Relaxed structures: β-In0.25Ga1.75O3/β-Al1.5Ga0.5O3 on β-Al0.5Ga1.5O3(010)

Each layer is strained to the substrate's lattice, and an alloy is one ordered cell. In a superlattice, the layers' middles were held while the interfaces relaxed.

A superlattice of the two layers (Al21Ga32In3O84), relaxed in r2SCAN:
140
Lattice="5.761 0 0 -2.9107 11.788 0 0 0 21.1402" pbc="T T T"
O 0.148 1.819 0.001
O 4.266 0.06 1.422
Al 1.375 1.829 1.441
O 1.569 3.788 1.435
Ga -0.022 4.805 1.428
Ga 2.851 6.944 1.417
O 4.103 3.969 1.454
O -1.298 7.831 1.477
O 1.295 7.993 1.486
Al 1.476 9.957 1.454
O -1.405 11.749 1.477
Al 4.33 1.056 2.889
O 0.17 1.844 2.899
O 2.77 2.016 2.9
Al 2.927 3.977 2.912
O 0.042 5.913 2.891
O 2.797 5.859 2.897
Al -0.074 7.8 2.907
O 0.083 9.773 2.898
O 2.676 9.959 2.903
Al -1.477 10.72 2.905
O 4.261 0.074 4.36
Al 1.372 1.815 4.36
O 1.568 3.784 4.36
O 4.116 3.945 4.36
Ga -0.018 4.812 4.36
Ga 2.869 6.976 4.36
O -1.266 7.843 4.36
O 1.282 8.004 4.36
Al 1.479 9.973 4.36
O -1.411 11.714 4.36
Al 4.328 1.068 5.814
O 0.172 1.839 5.814
O 2.764 2.012 5.814
Al 2.925 3.976 5.814
O 0.045 5.926 5.814
O 2.806 5.862 5.814
Al -0.074 7.812 5.814
O 0.086 9.776 5.814
O 2.678 9.949 5.814
Al -1.477 10.72 5.814
O 4.119 3.972 7.241
O 4.254 0.057 7.263
Al 1.374 1.804 7.263
O 1.571 3.793 7.259
Ga -0.013 4.826 7.279
Ga 2.87 6.966 7.284
O -1.266 7.843 7.271
O 1.286 8.004 7.264
Al 1.48 9.966 7.267
O -1.415 11.699 7.28
Al 4.306 1.038 8.726
O 0.136 1.818 8.676
O 2.78 2.012 8.686
Al 2.936 3.979 8.678
O 0.066 5.961 8.728
Al -0.067 7.827 8.721
O 0.084 9.767 8.727
O 2.672 9.922 8.734
Al -1.486 10.688 8.728
O 2.82 5.884 8.773
O 4.223 3.922 10.026
O 1.543 3.811 10.086
O 4.265 0.016 10.174
Ga 1.308 1.799 10.207
Ga 0.011 4.867 10.19
Ga 2.871 7.041 10.214
O -1.26 7.867 10.177
O 1.287 8.016 10.164
Al 1.475 9.939 10.199
O -1.436 11.669 10.188
Ga 4.285 0.968 11.744
O 0.116 1.872 11.746
In 2.988 4.024 11.704
O 0.049 5.87 11.746
Ga -0.097 7.81 11.733
O 0.133 9.777 11.693
O 2.65 9.851 11.696
Ga -1.486 10.694 11.743
O 2.679 1.89 11.757
O 2.841 6.114 11.791
O 4.266 0.01 13.312
Ga 1.274 1.796 13.311
O 1.5 3.795 13.295
O 4.318 3.891 13.296
Ga 0.038 4.91 13.317
Ga 2.889 7.106 13.326
O -1.255 7.927 13.302
O 1.267 7.982 13.3
Ga 1.51 9.917 13.295
O -1.474 11.666 13.305
Ga 4.275 0.981 14.874
O 0.119 1.844 14.874
O 2.669 1.887 14.874
In 2.971 4.026 14.874
O 0.068 5.903 14.874
O 2.859 6.129 14.874
Ga -0.096 7.825 14.874
O 0.122 9.776 14.874
O 2.688 9.808 14.874
Ga -1.481 10.705 14.874
O 4.269 0.014 16.44
Ga 1.267 1.791 16.44
O 1.488 3.798 16.44
O 4.321 3.898 16.44
Ga 0.033 4.926 16.44
Ga 2.885 7.098 16.44
O -1.255 7.907 16.44
O 1.268 7.976 16.44
Ga 1.506 9.918 16.44
O -1.471 11.67 16.44
Ga 4.288 0.977 18.015
O 0.117 1.887 18.019
O 2.676 1.89 18.001
In 2.99 4.006 18.05
O 0.034 5.852 18.034
O 2.833 6.09 17.97
Ga -0.1 7.799 18.02
O 0.122 9.767 18.022
O 2.679 9.843 18.009
Ga -1.473 10.704 18.002
O -1.442 11.697 19.548
O 4.274 0.074 19.618
Ga 1.296 1.817 19.581
Ga 0.002 4.838 19.59
Ga 2.864 6.993 19.565
O -1.299 7.876 19.557
O 1.28 7.96 19.562
Ga 1.508 9.938 19.573
O 1.546 3.802 19.699
O 4.202 3.914 19.76
O 2.82 5.881 21.043
Al 4.31 1.054 21.099
O 2.781 2.018 21.137
Al 2.936 3.971 21.137
O 0.057 5.886 21.083
Ga -0.104 7.798 21.094
O 0.128 9.772 21.129
O 2.667 9.86 21.133
Ga -1.48 10.72 21.099
